Relaxed structures: InTlF6

In InTlF6, every In atom was replaced by P, Sc or As. Each began in the structure of InTlF6, and the atoms and the lattice relaxed within its symmetry.

InTlF6 (R-3), relaxed in PBEsol (VASP):
{"group": "R-3", "cell": {"a": 5.333, "c": 14.971}, "sites": [["F", "18f", 0.0079, 0.3577, 0.2481], ["In", "3b", 0, 0, 0.5], ["Tl", "3a", 0, 0, 0]]}

PTlF6 (R-3), relaxed in PBEsol (VASP):
{"group": "R-3", "cell": {"a": 6.222, "c": 15.273}, "sites": [["F", "18f", 0.0865, 0.5524, 0.2283], ["P", "3b", 0, 0, 0.5], ["Tl", "3a", 0, 0, 0]]}

ScTlF6 (R-3), relaxed in PBEsol (VASP):
{"group": "R-3", "cell": {"a": 5.479, "c": 14.59}, "sites": [["F", "18f", 0.0133, 0.3922, 0.2467], ["Sc", "3b", 0, 0, 0.5], ["Tl", "3a", 0, 0, 0]]}

AsTlF6 (R-3), unstable to distortion according to a learned potential, relaxed in PBEsol (VASP):
{"group": "R-3", "cell": {"a": 5.571, "c": 14.624}, "sites": [["As", "3b", 0, 0, 0.5], ["F", "18f", 0.0164, 0.6162, 0.2463], ["Tl", "3a", 0, 0, 0]]}

AsTlF6 (R-3), unstable to distortion according to a learned potential, relaxed in r2SCAN (VASP):
{"group": "R-3", "cell": {"a": 5.294, "c": 14.933}, "sites": [["As", "3b", 0, 0, 0.5], ["F", "18f", 0.0156, 0.3661, 0.2466], ["Tl", "3a", 0, 0, 0]]}

ScTlF6 (R-3), held on the lattice of InTlF6, relaxed in PBEsol (VASP):
{"group": "R-3", "cell": {"a": 5.335, "c": 14.966}, "sites": [["F", "18f", 0.0125, 0.3798, 0.2463], ["Sc", "3b", 0, 0, 0.5], ["Tl", "3a", 0, 0, 0]]}

ScTlF6 (R-3), held on the lattice of InTlF6, relaxed in r2SCAN (VASP):
{"group": "R-3", "cell": {"a": 5.243, "c": 15.118}, "sites": [["F", "18f", 0.0121, 0.3675, 0.2465], ["Sc", "3b", 0, 0, 0.5], ["Tl", "3a", 0, 0, 0]]}
